Relaxed crystal structures

Pd12InBi3 (P4/mmm), relaxed in r2SCAN:
{"group": "P4/mmm", "cell": {"a": 4.082, "c": 16.248}, "sites": [["Pd", "1a", 0, 0, 0], ["Pd", "1b", 0, 0, 0.5], ["Pd", "2g", 0, 0, 0.2501], ["Pd", "4i", 0, 0.5, 0.1205], ["Pd", "4i", 0, 0.5, 0.3736], ["In", "1c", 0.5, 0.5, 0], ["Bi", "1d", 0.5, 0.5, 0.5], ["Bi", "2h", 0.5, 0.5, 0.2431]]}

Y3Pd12Bi (P4/mmm), relaxed in r2SCAN:
{"group": "P4/mmm", "cell": {"a": 4.101, "c": 16.359}, "sites": [["Y", "1a", 0, 0, 0], ["Y", "2g", 0, 0, 0.2474], ["Pd", "1c", 0.5, 0.5, 0], ["Pd", "1d", 0.5, 0.5, 0.5], ["Pd", "2h", 0.5, 0.5, 0.2529], ["Pd", "4i", 0, 0.5, 0.1253], ["Pd", "4i", 0, 0.5, 0.376], ["Bi", "1b", 0, 0, 0.5]]}

Pd12GaBi3 (P4/mmm), relaxed in r2SCAN:
{"group": "P4/mmm", "cell": {"a": 4.066, "c": 16.062}, "sites": [["Pd", "1a", 0, 0, 0], ["Pd", "1b", 0, 0, 0.5], ["Pd", "2g", 0, 0, 0.2457], ["Pd", "4i", 0, 0.5, 0.1133], ["Pd", "4i", 0, 0.5, 0.3717], ["Ga", "1c", 0.5, 0.5, 0], ["Bi", "1d", 0.5, 0.5, 0.5], ["Bi", "2h", 0.5, 0.5, 0.2387]]}

Pd12ZnBi3 (P4/mmm), relaxed in r2SCAN:
{"group": "P4/mmm", "cell": {"a": 4.065, "c": 16.046}, "sites": [["Pd", "1a", 0, 0, 0], ["Pd", "1b", 0, 0, 0.5], ["Pd", "2g", 0, 0, 0.2476], ["Pd", "4i", 0, 0.5, 0.1139], ["Pd", "4i", 0, 0.5, 0.372], ["Zn", "1c", 0.5, 0.5, 0], ["Bi", "1d", 0.5, 0.5, 0.5], ["Bi", "2h", 0.5, 0.5, 0.2351]]}

Pd6InBi (P4/mmm), relaxed in r2SCAN:
{"group": "P4/mmm", "cell": {"a": 4.046, "c": 8.107}, "sites": [["Pd", "1a", 0, 0, 0], ["Pd", "1b", 0, 0, 0.5], ["Pd", "4i", 0, 0.5, 0.2442], ["In", "1c", 0.5, 0.5, 0], ["Bi", "1d", 0.5, 0.5, 0.5]]}

Pd12SnBi3 (P4/mmm), relaxed in r2SCAN:
{"group": "P4/mmm", "cell": {"a": 4.085, "c": 16.262}, "sites": [["Pd", "1a", 0, 0, 0], ["Pd", "1b", 0, 0, 0.5], ["Pd", "2g", 0, 0, 0.2473], ["Pd", "4i", 0, 0.5, 0.1189], ["Pd", "4i", 0, 0.5, 0.3734], ["Sn", "1c", 0.5, 0.5, 0], ["Bi", "1d", 0.5, 0.5, 0.5], ["Bi", "2h", 0.5, 0.5, 0.2462]]}

Pd12AgBi3 (P4/mmm), relaxed in r2SCAN:
{"group": "P4/mmm", "cell": {"a": 4.071, "c": 16.241}, "sites": [["Pd", "1a", 0, 0, 0], ["Pd", "1b", 0, 0, 0.5], ["Pd", "2g", 0, 0, 0.2523], ["Pd", "4i", 0, 0.5, 0.1196], ["Pd", "4i", 0, 0.5, 0.3743], ["Ag", "1c", 0.5, 0.5, 0], ["Bi", "1d", 0.5, 0.5, 0.5], ["Bi", "2h", 0.5, 0.5, 0.2369]]}
